Relaxed crystal structures

LaPO4 (P6222), relaxed in r2SCAN:
{"group": "P6_222", "cell": {"a": 7.238, "c": 6.465}, "sites": [["La", "3c", 0.5, 0, 0], ["P", "3d", 0.5, 0, 0.5], ["O", "12k", 0.4476, 0.136, 0.3545]]}

AlPO4 (C2), relaxed in r2SCAN:
{"group": "C2", "cell": {"a": 14.103, "b": 8.759, "c": 5.021, "beta": 90}, "sites": [["P", "2a", 0, 0.1005, 0], ["Al", "2b", 0, 0.8854, 0.5], ["Al", "4c", 0.7986, 0.1635, 0.1636], ["P", "4c", 0.7993, 0.8066, 0.3359], ["O", "4c", 0.0333, -0.0006, 0.2311], ["O", "4c", 0.9173, 0.201, 0.0876], ["O", "4c", 0.9022, 0.7748, 0.4154], ["O", "4c", 0.7883, 0.9722, 0.2473], ["O", "4c", 0.7663, 0.2796, 0.4276], ["O", "4c", 0.7265, 0.199, 0.891]]}

AcPO4 (P6222), relaxed in r2SCAN:
{"group": "P6_222", "cell": {"a": 7.427, "c": 6.622}, "sites": [["Ac", "3c", 0.5, 0, 0], ["P", "3d", 0.5, 0, 0.5], ["O", "12k", 0.4494, 0.1337, 0.3585]]}

GaPO4 (C2), relaxed in r2SCAN:
{"group": "C2", "cell": {"a": 14.308, "b": 8.623, "c": 4.935, "beta": 89.76}, "sites": [["P", "2a", 0, 0.1005, 0], ["Ga", "2b", 0, 0.8854, 0.5], ["Ga", "4c", 0.7977, 0.1592, 0.1283], ["P", "4c", 0.7967, 0.8064, 0.3708], ["O", "4c", 0.0471, 0.0001, 0.2185], ["O", "4c", 0.9234, 0.2014, 0.1277], ["O", "4c", 0.9026, 0.7747, 0.3674], ["O", "4c", 0.7738, 0.9638, 0.2465], ["O", "4c", 0.7396, 0.3033, 0.3368], ["O", "4c", 0.751, 0.1765, 0.7883]]}

FePO4 (C2), relaxed in r2SCAN:
{"group": "C2", "cell": {"a": 14.795, "b": 8.78, "c": 5.121, "beta": 89.82}, "sites": [["P", "2a", 0, 0.1005, 0], ["Fe", "2b", 0, 0.88, 0.5], ["Fe", "4c", 0.7991, 0.1587, 0.1346], ["P", "4c", 0.7988, 0.8011, 0.3656], ["O", "4c", 0.0383, -0.0003, 0.2197], ["O", "4c", 0.9232, 0.2004, 0.1053], ["O", "4c", 0.9, 0.7665, 0.3978], ["O", "4c", 0.7857, 0.96, 0.2482], ["O", "4c", 0.7482, 0.2961, 0.3674], ["O", "4c", 0.7425, 0.1801, 0.8131]]}

AlPO4 (C2), relaxed in PBEsol:
{"group": "C2", "cell": {"a": 14.048, "b": 8.885, "c": 5.038, "beta": 89.98}, "sites": [["P", "2a", 0, 0.1005, 0], ["Al", "2b", 0, 0.8882, 0.5], ["Al", "4c", 0.798, 0.1638, 0.1723], ["P", "4c", 0.7989, 0.8083, 0.3269], ["O", "4c", 0.0341, 0.0005, 0.2311], ["O", "4c", 0.917, 0.2008, 0.0883], ["O", "4c", 0.902, 0.7778, 0.4153], ["O", "4c", 0.7865, 0.9736, 0.2471], ["O", "4c", 0.7703, 0.2748, 0.4456], ["O", "4c", 0.7223, 0.2054, 0.9094]]}

GaPO4 (C2), relaxed in r2SCAN:
{"group": "C2", "cell": {"a": 13.481, "b": 9.344, "c": 4.878, "beta": 89.63}, "sites": [["P", "2a", 0, 0.0924, 0], ["Ga", "2b", 0, 0.8858, 0.5], ["Ga", "4c", 0.7941, 0.1528, 0.245], ["P", "4c", 0.7974, 0.8028, 0.2491], ["O", "4c", 0.0483, -0.0021, 0.2211], ["O", "4c", 0.9202, 0.1886, 0.1272], ["O", "4c", 0.9002, 0.7751, 0.3719], ["O", "4c", 0.7709, 0.9616, 0.2549], ["O", "4c", 0.7821, 0.2187, 0.5935], ["O", "4c", 0.7015, 0.2477, 0.0472]]}

FePO4 (C2), relaxed in r2SCAN:
{"group": "C2", "cell": {"a": 13.947, "b": 9.522, "c": 5.074, "beta": 89.74}, "sites": [["P", "2a", 0, 0.0924, 0], ["Fe", "2b", 0, 0.8854, 0.5], ["Fe", "4c", 0.7948, 0.1556, 0.2275], ["P", "4c", 0.7971, 0.805, 0.2698], ["O", "4c", 0.0407, -0.0009, 0.2208], ["O", "4c", 0.9198, 0.1861, 0.1089], ["O", "4c", 0.8965, 0.7778, 0.3891], ["O", "4c", 0.778, 0.963, 0.2508], ["O", "4c", 0.7807, 0.237, 0.5585], ["O", "4c", 0.7058, 0.2393, 0.0059]]}

AlPO4 (C2), relaxed in r2SCAN:
{"group": "C2", "cell": {"a": 13.822, "b": 8.999, "c": 5, "beta": 89.97}, "sites": [["P", "2a", 0, 0.0924, 0], ["Al", "2b", 0, 0.8824, 0.5], ["Al", "4c", 0.797, 0.1568, 0.191], ["P", "4c", 0.7982, 0.803, 0.3083], ["O", "4c", 0.0348, -0.0062, 0.2311], ["O", "4c", 0.9162, 0.1905, 0.0911], ["O", "4c", 0.9009, 0.7744, 0.4107], ["O", "4c", 0.7842, 0.9679, 0.2486], ["O", "4c", 0.7758, 0.2562, 0.4819], ["O", "4c", 0.7161, 0.2123, -0.0542]]}

FePO4 (P1), relaxed in r2SCAN:
{"group": "P1", "cell": {"a": 8.624, "b": 8.39, "c": 5.089, "alpha": 90.15, "beta": 90, "gamma": 116.06}, "sites": [["P", "1a", 0.0932, 0.0989, 0], ["P", "1a", 0.5938, -0.0054, 0.3614], ["P", "1a", 0.001, 0.6007, 0.7321], ["Fe", "1a", 0.8817, 0.8732, 0.4989], ["Fe", "1a", 0.9467, 0.3553, 0.2303], ["Fe", "1a", 0.3605, 0.9605, 0.8637], ["O", "1a", 0.0235, 0.9477, 0.203], ["O", "1a", 0.9724, 0.047, 0.7595], ["O", "1a", 0.1032, 0.2711, 0.1188], ["O", "1a", 0.2748, 0.1282, 0.9178], ["O", "1a", 0.6663, 0.8601, 0.4146], ["O", "1a", 0.8679, 0.658, 0.6193], ["O", "1a", 0.7305, 0.1614, 0.2293], ["O", "1a", 0.1802, 0.7593, 0.7282], ["O", "1a", 0.0051, 0.4497, 0.5666], ["O", "1a", 0.9498, 0.5349, 0.014], ["O", "1a", 0.5391, 0.0482, 0.621], ["O", "1a", 0.4375, 0.9078, 0.1785]]}

GaPO4 (P1), relaxed in r2SCAN:
{"group": "P1", "cell": {"a": 8.414, "b": 8.15, "c": 4.914, "alpha": 90.08, "beta": 89.94, "gamma": 116.8}, "sites": [["P", "1a", 0.0932, 0.0989, 0], ["P", "1a", 0.586, 0.985, 0.3347], ["P", "1a", -0.011, 0.5948, 0.731], ["Ga", "1a", 0.8738, 0.8683, 0.5003], ["Ga", "1a", 0.9431, 0.35, 0.2273], ["Ga", "1a", 0.3544, 0.9562, 0.8399], ["O", "1a", 0.0172, 0.9362, 0.2002], ["O", "1a", 0.9706, 0.0539, 0.7505], ["O", "1a", 0.1107, 0.2769, 0.1305], ["O", "1a", 0.2804, 0.13, 0.9171], ["O", "1a", 0.6549, 0.8471, 0.4177], ["O", "1a", 0.8459, 0.6482, 0.6289], ["O", "1a", 0.7277, 0.1501, 0.1821], ["O", "1a", 0.1729, 0.7565, 0.6842], ["O", "1a", -0.0243, 0.4246, 0.58], ["O", "1a", 0.9573, 0.5457, 0.0337], ["O", "1a", 0.5291, 0.0562, 0.5868], ["O", "1a", 0.4279, 0.8829, 0.1431]]}
